Relaxed structures from a DFT study of the reaction Br* + H* → HBr (ligand's removal by adsorbed hydrogen; following HBr → Br* + H*) on bare W(110)

They can include metastable forms and reference structures, such as a clean host or a free molecule. Learned potentials proposed many of the starting structures, and made any amorphous part.

A slab (BrHW64), relaxed in r2SCAN+rVV10 with the first 32 atoms held:
66
Lattice="10.9511 0 0 -3.6504 10.3248 0 0 0 22.5" pbc="T T F"
W 0.913 1.291 6
W 3.65 1.291 6
W 6.388 1.291 6
W 9.126 1.291 6
W 0 3.872 6
W 2.738 3.872 6
W 5.475 3.872 6
W 8.213 3.872 6
W -0.913 6.453 6
W 1.825 6.453 6
W 4.563 6.453 6
W 7.301 6.453 6
W -1.825 9.034 6
W 0.913 9.034 6
W 3.65 9.034 6
W 6.388 9.034 6
W 0 0 8.235
W 2.738 0 8.235
W 5.476 0 8.235
W 8.213 0 8.235
W -0.913 2.581 8.235
W 1.825 2.581 8.235
W 4.563 2.581 8.235
W 7.301 2.581 8.235
W -1.825 5.162 8.235
W 0.913 5.162 8.235
W 3.65 5.162 8.235
W 6.388 5.162 8.235
W -2.738 7.744 8.235
W 0 7.744 8.235
W 2.738 7.744 8.235
W 5.475 7.744 8.235
W 0.91 1.293 10.481
W 3.65 1.278 10.473
W 6.386 1.291 10.481
W 9.124 1.293 10.475
W 0.001 3.876 10.469
W 2.742 3.87 10.491
W 5.476 3.871 10.493
W 8.211 3.875 10.48
W 1.828 6.45 10.476
W 4.568 6.447 10.488
W -0.91 6.453 10.476
W 7.312 6.457 10.468
W -1.822 9.033 10.479
W 0.914 9.031 10.475
W 3.65 9.031 10.469
W 6.388 9.035 10.481
W 0.001 0 12.642
W 7.346 2.542 12.644
W -0.908 2.583 12.643
W 1.792 2.586 12.635
W 0.913 5.152 12.644
W 9.12 5.155 12.637
W -2.728 7.746 12.633
W 0.011 7.748 12.637
W 2.751 7.743 12.642
W 5.481 7.756 12.629
W 1.854 10.317 12.638
W 4.568 10.319 12.645
W 4.595 2.546 12.69
W 3.595 5.204 12.672
W 6.419 5.155 12.667
W -0.902 10.314 12.655
H 3.086 1.683 13.729
Br 4.936 4.289 14.749

A slab (BrHW64), relaxed in r2SCAN+rVV10 with the first 32 atoms held:
66
Lattice="10.9511 0 0 -3.6504 10.3248 0 0 0 22.5" pbc="T T F"
W 0.913 1.291 6
W 3.65 1.291 6
W 6.388 1.291 6
W 9.126 1.291 6
W 0 3.872 6
W 2.738 3.872 6
W 5.475 3.872 6
W 8.213 3.872 6
W -0.913 6.453 6
W 1.825 6.453 6
W 4.563 6.453 6
W 7.301 6.453 6
W -1.825 9.034 6
W 0.913 9.034 6
W 3.65 9.034 6
W 6.388 9.034 6
W 0 0 8.235
W 2.738 0 8.235
W 5.476 0 8.235
W 8.213 0 8.235
W -0.913 2.581 8.235
W 1.825 2.581 8.235
W 4.563 2.581 8.235
W 7.301 2.581 8.235
W -1.825 5.162 8.235
W 0.913 5.162 8.235
W 3.65 5.162 8.235
W 6.388 5.162 8.235
W -2.738 7.744 8.235
W 0 7.744 8.235
W 2.738 7.744 8.235
W 5.475 7.744 8.235
W 0.913 1.284 10.474
W 3.645 1.291 10.484
W 6.389 1.29 10.475
W 9.126 1.292 10.479
W 0.004 3.87 10.485
W 2.734 3.874 10.497
W 5.474 3.875 10.481
W 8.215 3.874 10.47
W 1.83 6.447 10.486
W -0.91 6.451 10.473
W 4.575 6.457 10.469
W 7.303 6.453 10.478
W -1.824 9.03 10.473
W 0.912 9.03 10.469
W 3.652 9.033 10.479
W 6.39 9.035 10.48
W -0.003 0.01 12.635
W 4.628 2.548 12.648
W 7.306 2.573 12.644
W 10.027 2.579 12.632
W 6.378 5.146 12.637
W 9.124 5.157 12.638
W 5.482 7.737 12.637
W -2.727 7.751 12.631
W 0.014 7.752 12.637
W 2.743 7.753 12.629
W 1.849 10.307 12.64
W 4.575 10.319 12.645
W 1.821 2.566 12.694
W 0.857 5.198 12.669
W 3.677 5.162 12.677
W -0.899 10.32 12.654
H 3.112 1.628 13.732
Br 2.146 4.355 14.764

A slab (BrHW64), relaxed in r2SCAN+rVV10 with the first 32 atoms held:
66
Lattice="10.9511 0 0 -3.6504 10.3248 0 0 0 22.5" pbc="T T F"
W 0.913 1.291 6
W 3.65 1.291 6
W 6.388 1.291 6
W 9.126 1.291 6
W 0 3.872 6
W 2.738 3.872 6
W 5.476 3.872 6
W 8.213 3.872 6
W -0.913 6.453 6
W 1.825 6.453 6
W 4.563 6.453 6
W 7.301 6.453 6
W -1.825 9.034 6
W 0.913 9.034 6
W 3.65 9.034 6
W 6.388 9.034 6
W 0 0 8.235
W 2.738 0 8.235
W 5.476 0 8.235
W 8.213 0 8.235
W -0.913 2.581 8.235
W 1.825 2.581 8.235
W 4.563 2.581 8.235
W 7.301 2.581 8.235
W -1.825 5.162 8.235
W 0.913 5.162 8.235
W 3.65 5.162 8.235
W 6.388 5.162 8.235
W -2.738 7.744 8.235
W 0 7.744 8.235
W 2.738 7.744 8.235
W 5.476 7.744 8.235
W 0.91 1.292 10.478
W 3.641 1.284 10.471
W 6.386 1.296 10.488
W 9.122 1.294 10.476
W -0.002 3.87 10.469
W 2.739 3.868 10.482
W 5.48 3.87 10.49
W 8.207 3.874 10.488
W -0.911 6.453 10.48
W 1.827 6.451 10.476
W 4.568 6.451 10.481
W 7.302 6.465 10.468
W -1.823 9.033 10.48
W 0.915 9.031 10.479
W 3.653 9.036 10.47
W 6.388 9.036 10.477
W 10.943 0.006 12.634
W -0.909 2.591 12.641
W 1.816 2.598 12.649
W -1.811 5.167 12.628
W 0.909 5.157 12.644
W 3.599 5.197 12.639
W -2.734 7.748 12.634
W 2.743 7.743 12.644
W 5.475 7.732 12.64
W 0.003 7.754 12.645
W 1.848 10.296 12.628
W 4.561 10.322 12.643
W 7.349 2.54 12.677
W 4.55 2.574 12.688
W 6.373 5.183 12.667
W -0.902 10.315 12.652
H 3.086 1.698 13.762
Br 6.052 3.494 14.76

A slab (BrHW64), relaxed in r2SCAN+rVV10 with the first 32 atoms held:
66
Lattice="10.9511 0 0 -3.6504 10.3248 0 0 0 22.5" pbc="T T F"
W 0.913 1.291 6
W 3.65 1.291 6
W 6.388 1.291 6
W 9.126 1.291 6
W 0 3.872 6
W 2.738 3.872 6
W 5.475 3.872 6
W 8.213 3.872 6
W -0.913 6.453 6
W 1.825 6.453 6
W 4.563 6.453 6
W 7.301 6.453 6
W -1.825 9.034 6
W 0.913 9.034 6
W 3.65 9.034 6
W 6.388 9.034 6
W 0 0 8.235
W 2.738 0 8.235
W 5.476 0 8.235
W 8.213 0 8.235
W -0.913 2.581 8.235
W 1.825 2.581 8.235
W 4.563 2.581 8.235
W 7.301 2.581 8.235
W -1.825 5.162 8.235
W 0.913 5.162 8.235
W 3.65 5.162 8.235
W 6.388 5.162 8.235
W -2.738 7.744 8.235
W 0 7.744 8.235
W 2.738 7.744 8.235
W 5.475 7.744 8.235
W 0.915 1.292 10.472
W 3.658 1.286 10.486
W 6.387 1.291 10.492
W 9.124 1.293 10.48
W 0.003 3.873 10.476
W 2.742 3.87 10.48
W 5.48 3.865 10.495
W 8.225 3.877 10.47
W -0.911 6.452 10.48
W 1.825 6.452 10.475
W 4.56 6.451 10.472
W 7.303 6.453 10.478
W -1.827 9.035 10.481
W 0.91 9.021 10.465
W 3.645 9.035 10.48
W 6.386 9.036 10.478
W 0.006 0.001 12.644
W 2.731 0.002 12.628
W 1.825 2.577 12.639
W 10.04 2.573 12.641
W 0.918 5.16 12.638
W 3.642 5.175 12.65
W 6.407 5.177 12.647
W 9.125 5.154 12.638
W -2.733 7.731 12.64
W 0.003 7.747 12.635
W 2.745 7.746 12.637
W 5.469 7.742 12.638
W 4.61 10.289 12.646
W 4.517 2.592 12.701
W 7.357 2.569 12.668
W 1.834 10.303 12.667
H 4.917 4.303 13.746
Br 5.889 1.636 14.754
